Relaxed structures from a DFT study of AlMe2Cl adsorbed on hydroxylated monoclinic ZrO2(001), with 7.5 bridging OH per nm²

They can include metastable forms and reference structures, such as a clean host or a free molecule. Learned potentials proposed many of the starting structures, and made any amorphous part.

A slab (AlC2ClH22O72Zr32), relaxed in r2SCAN+rVV10 with the first 36 atoms held:
130
Lattice="10.2553 0 0 0 10.4642 0 0 0 33" pbc="T T F"
H 3.344 1.965 5.001
H 8.471 1.965 5.001
H 3.344 7.197 5
H 8.47 7.197 5.002
O 3.894 1.322 5.456
O 9.021 1.323 5.457
O 3.893 6.554 5.456
O 9.021 6.554 5.457
H 0.603 0.282 5.557
H 5.73 0.278 5.562
H 0.602 5.511 5.561
H 5.73 5.51 5.561
O 4.349 3.903 5.783
O 9.478 3.904 5.783
O 4.349 9.136 5.783
O 9.477 9.136 5.783
O 1.222 0.825 6.076
O 6.349 0.824 6.078
O 1.222 6.057 6.077
O 6.349 6.056 6.077
Zr 3.026 5.014 6.702
Zr 8.153 5.014 6.702
Zr 3.026 10.246 6.702
Zr 8.154 10.246 6.702
Zr 5.121 2.435 6.93
Zr 10.249 2.435 6.93
Zr 5.122 7.667 6.93
Zr 10.249 7.667 6.93
O 1.74 3.493 7.247
O 6.868 3.492 7.246
O 1.74 8.725 7.247
O 6.868 8.724 7.247
O 3.649 1.244 8.036
O 8.777 1.244 8.037
O 3.649 6.476 8.036
O 8.777 6.476 8.037
O 4.067 3.926 8.342
O 9.201 3.926 8.336
O 4.07 9.155 8.333
O 9.197 9.156 8.336
O 0.86 1.641 8.843
O 5.987 1.644 8.847
O 0.863 6.871 8.848
O 5.981 6.878 8.851
Zr 2.491 2.805 9.242
Zr 7.626 2.803 9.238
Zr 2.501 8.031 9.241
Zr 7.625 8.03 9.237
Zr 4.761 0.221 9.669
Zr 9.881 0.223 9.671
Zr 4.756 5.456 9.682
Zr 9.895 5.452 9.679
O 1.321 4.291 10.003
O 6.448 4.3 9.973
O 1.311 9.511 9.986
O 6.444 9.517 9.985
O 3.186 1.337 10.62
O 8.314 1.337 10.625
O 8.319 6.569 10.631
O 3.177 6.569 10.658
O 3.659 3.885 10.929
O 8.796 3.876 10.912
O 3.661 9.102 10.907
O 8.783 9.109 10.92
O 0.406 0.926 11.548
O 5.517 0.91 11.563
O 5.52 6.146 11.577
O 0.402 6.156 11.584
Zr 2.101 10.236 11.848
Zr 2.103 5.001 11.905
Zr 7.223 4.987 11.868
Zr 7.211 10.216 11.874
Zr 4.357 2.432 12.303
Zr 9.484 2.418 12.301
Zr 4.343 7.647 12.329
Zr 9.449 7.646 12.31
O 6.044 3.509 12.625
O 0.917 3.522 12.665
O 0.857 8.803 12.685
O 5.994 8.775 12.68
O 2.772 1.31 13.208
O 7.907 1.282 13.209
O 7.872 6.518 13.223
O 2.745 6.544 13.313
O 3.253 4.029 13.535
O 8.359 3.971 13.485
O 3.204 9.231 13.459
O 8.325 9.2 13.505
O 10.221 1.736 14.302
O 5.081 1.77 14.294
O 5.049 7.008 14.337
O 10.177 7.009 14.31
Zr 1.734 2.756 14.59
Zr 6.865 2.761 14.571
Zr 6.833 8.019 14.641
Zr 1.669 8.056 14.553
Zr 3.828 0.216 14.818
Zr 8.932 0.209 14.854
Zr 8.908 5.451 14.852
Zr 3.821 5.477 14.957
O 0.47 4.378 15.348
O 5.67 4.424 15.25
O 0.513 9.68 15.436
O 5.681 9.717 15.382
O 2.453 1.253 15.772
O 7.605 1.319 15.777
H 1.067 4.968 15.845
O 7.622 6.583 15.794
H 1.161 10.339 15.771
H 6.193 4.893 15.923
O 2.217 6.501 15.892
O 3.037 9.023 15.907
H 6.294 10.307 15.862
O 2.947 3.843 16.039
O 8.039 3.899 16.069
O 8.098 9.134 16.088
H 8.562 3.275 16.58
H 8.603 8.481 16.578
H 3.295 3.357 16.788
H 2.922 8.94 16.863
Cl 4.567 6.065 17.59
Al 2.352 6.512 17.706
H 1.342 4.111 18.124
H 1.231 8.83 18.242
H 0.168 5.389 18.412
C 1.229 5.123 18.515
C 2.087 8.252 18.611
H 2.938 8.939 18.688
H 1.414 5.078 19.594
H 1.843 7.998 19.648

A slab (AlC2ClH22O72Zr32), relaxed in r2SCAN+rVV10 with the first 36 atoms held:
130
Lattice="10.2553 0 0 0 10.4642 0 0 0 33" pbc="T T F"
H 3.344 1.965 5.001
H 8.471 1.965 5.001
H 3.344 7.197 5
H 8.47 7.197 5.002
O 3.894 1.322 5.456
O 9.021 1.323 5.457
O 3.893 6.554 5.456
O 9.021 6.554 5.457
H 0.603 0.282 5.557
H 5.73 0.278 5.562
H 0.602 5.511 5.561
H 5.73 5.51 5.561
O 4.349 3.903 5.783
O 9.478 3.904 5.783
O 4.349 9.136 5.783
O 9.477 9.136 5.783
O 1.222 0.825 6.076
O 6.349 0.824 6.078
O 1.222 6.057 6.077
O 6.349 6.056 6.077
Zr 3.026 5.014 6.702
Zr 8.153 5.014 6.702
Zr 3.026 10.246 6.702
Zr 8.154 10.246 6.702
Zr 5.121 2.435 6.93
Zr 10.249 2.435 6.93
Zr 5.122 7.667 6.93
Zr 10.249 7.667 6.93
O 1.74 3.493 7.247
O 6.868 3.492 7.246
O 1.74 8.725 7.247
O 6.868 8.724 7.247
O 3.649 1.244 8.036
O 8.777 1.244 8.037
O 3.649 6.476 8.036
O 8.777 6.476 8.037
O 4.068 3.927 8.342
O 9.201 3.926 8.336
O 4.069 9.155 8.333
O 9.197 9.156 8.336
O 0.859 1.641 8.845
O 5.988 1.643 8.845
O 0.862 6.872 8.848
O 5.982 6.877 8.852
Zr 2.493 2.805 9.242
Zr 7.626 2.803 9.237
Zr 2.5 8.031 9.241
Zr 7.625 8.029 9.237
Zr 4.761 0.22 9.668
Zr 9.882 0.223 9.671
Zr 4.755 5.457 9.682
Zr 9.895 5.452 9.679
O 1.323 4.293 10
O 6.446 4.299 9.976
O 1.31 9.511 9.989
O 6.444 9.515 9.985
O 3.186 1.336 10.621
O 8.315 1.337 10.624
O 8.318 6.568 10.631
O 3.177 6.57 10.656
O 3.66 3.882 10.928
O 8.795 3.877 10.911
O 3.661 9.105 10.907
O 8.784 9.107 10.92
O 0.401 0.921 11.555
O 5.522 0.911 11.557
O 5.517 6.148 11.582
O 0.403 6.152 11.583
Zr 2.107 5.001 11.9
Zr 7.219 4.985 11.87
Zr 2.098 10.235 11.853
Zr 7.214 10.218 11.872
Zr 4.357 2.424 12.301
Zr 9.484 2.422 12.301
Zr 9.452 7.643 12.31
Zr 4.342 7.657 12.329
O 6.042 3.503 12.628
O 0.926 3.521 12.659
O 0.859 8.791 12.688
O 5.993 8.786 12.686
O 2.773 1.314 13.209
O 7.91 1.281 13.209
O 7.87 6.519 13.224
O 2.75 6.54 13.311
O 3.267 4.019 13.534
O 8.356 3.97 13.482
O 3.19 9.24 13.459
O 8.329 9.2 13.506
O 5.087 1.746 14.297
O 10.212 1.757 14.303
O 5.039 7.035 14.336
O 10.182 6.998 14.313
Zr 1.734 2.758 14.589
Zr 6.863 2.752 14.574
Zr 6.841 8.021 14.64
Zr 1.669 8.05 14.566
Zr 3.808 0.218 14.838
Zr 8.944 0.212 14.851
Zr 8.901 5.444 14.851
Zr 3.838 5.468 14.934
O 5.7 4.453 15.229
O 0.472 4.397 15.347
O 0.542 9.683 15.411
O 5.648 9.678 15.43
H 1.099 5.069 15.691
O 2.398 1.226 15.755
O 7.614 1.313 15.774
O 7.618 6.584 15.796
H 1.174 10.327 15.808
H 6.215 4.925 15.906
O 2.206 6.461 15.884
H 6.266 10.256 15.915
O 3.007 3.819 16
O 3.042 9.017 15.971
O 8.049 3.888 16.068
O 8.105 9.137 16.083
H 3.687 8.484 16.451
H 8.565 3.257 16.577
H 8.594 8.49 16.597
H 2.881 3.708 16.948
Cl 4.601 6.332 17.501
Al 2.321 6.463 17.713
H 0.904 4.261 17.977
H 0.833 8.529 18.055
C 1.659 4.804 18.554
C 1.715 8.117 18.56
H 2.454 8.92 18.566
H 2.443 4.085 18.822
H 1.182 5.07 19.503
H 1.423 7.924 19.596

A slab (AlC2ClH22O72Zr32), relaxed in r2SCAN+rVV10 with the first 36 atoms held:
130
Lattice="10.2553 0 0 0 10.4642 0 0 0 33" pbc="T T F"
H 3.344 1.965 5.001
H 8.471 1.965 5.001
H 3.344 7.197 5
H 8.47 7.197 5.002
O 3.894 1.322 5.456
O 9.021 1.323 5.457
O 3.893 6.554 5.456
O 9.021 6.554 5.457
H 0.603 0.282 5.557
H 5.73 0.278 5.562
H 0.602 5.511 5.561
H 5.73 5.51 5.561
O 4.349 3.903 5.783
O 9.478 3.904 5.783
O 4.349 9.136 5.783
O 9.477 9.136 5.783
O 1.222 0.825 6.076
O 6.349 0.824 6.078
O 1.222 6.057 6.077
O 6.349 6.056 6.077
Zr 3.026 5.014 6.702
Zr 8.153 5.014 6.702
Zr 3.026 10.246 6.702
Zr 8.154 10.246 6.702
Zr 5.121 2.435 6.93
Zr 10.249 2.435 6.93
Zr 5.122 7.667 6.93
Zr 10.249 7.667 6.93
O 1.74 3.493 7.247
O 6.868 3.492 7.246
O 1.74 8.725 7.247
O 6.868 8.724 7.247
O 3.649 1.244 8.036
O 8.777 1.244 8.037
O 3.649 6.476 8.036
O 8.777 6.476 8.037
O 4.067 3.925 8.342
O 9.198 3.925 8.339
O 4.069 9.155 8.334
O 9.197 9.155 8.337
O 0.863 1.637 8.838
O 5.989 1.641 8.845
O 0.864 6.867 8.844
O 5.985 6.874 8.848
Zr 2.493 2.802 9.241
Zr 7.625 2.802 9.241
Zr 2.499 8.03 9.239
Zr 7.625 8.031 9.239
Zr 4.76 0.221 9.669
Zr 9.883 0.225 9.672
Zr 4.758 5.455 9.682
Zr 9.89 5.455 9.678
O 1.312 4.282 10.005
O 6.442 4.289 9.986
O 1.308 9.509 9.991
O 6.442 9.516 9.989
O 3.189 1.336 10.62
O 8.314 1.336 10.628
O 3.18 6.568 10.648
O 8.317 6.57 10.63
O 3.655 3.883 10.93
O 8.79 3.878 10.922
O 3.66 9.104 10.909
O 8.786 9.111 10.921
O 0.412 0.939 11.544
O 5.524 0.92 11.564
O 0.406 6.166 11.571
O 5.524 6.152 11.572
Zr 2.093 4.999 11.893
Zr 7.224 4.992 11.876
Zr 2.099 10.233 11.855
Zr 7.214 10.218 11.876
Zr 4.36 2.429 12.307
Zr 9.477 2.414 12.311
Zr 4.342 7.649 12.322
Zr 9.46 7.651 12.314
O 6.023 3.545 12.663
O 0.888 3.554 12.691
O 0.863 8.805 12.693
O 5.996 8.772 12.678
O 2.774 1.304 13.206
O 7.894 1.292 13.216
O 7.885 6.522 13.225
O 2.748 6.538 13.284
O 3.238 4.01 13.527
O 8.351 3.978 13.509
O 3.212 9.221 13.467
O 8.327 9.206 13.501
O 10.226 1.716 14.285
O 5.078 1.782 14.305
O 5.055 6.99 14.34
O 10.19 7.003 14.316
Zr 1.722 2.761 14.594
Zr 6.852 2.782 14.601
Zr 6.838 8.015 14.627
Zr 1.684 8.059 14.576
Zr 3.824 0.218 14.825
Zr 8.921 0.215 14.858
Zr 3.796 5.46 14.908
Zr 8.919 5.456 14.869
O 0.444 4.322 15.397
O 5.608 4.407 15.368
O 0.498 9.675 15.422
O 5.683 9.711 15.363
O 2.487 1.306 15.777
O 7.611 1.342 15.786
O 7.597 6.566 15.788
H 1.131 10.298 15.83
O 2.304 6.512 15.859
O 3.016 9.073 15.931
H 6.282 10.271 15.891
H 6.181 4.908 15.975
O 2.912 3.893 16.09
O 8.018 3.923 16.098
O 8.086 9.128 16.078
H 0.905 4.665 16.18
H 3.422 3.27 16.615
H 8.54 3.288 16.596
H 8.6 8.522 16.62
H 2.794 9.015 16.883
H 5.029 6.482 17.185
Al 2.412 6.288 17.673
C 4.365 6.017 17.932
H 4.703 4.987 18.071
H 0.007 5.373 18.127
H 1.136 4.008 18.183
C 1.031 5.076 18.39
Cl 1.819 8.243 18.535
H 4.632 6.551 18.852
H 1.074 5.184 19.48
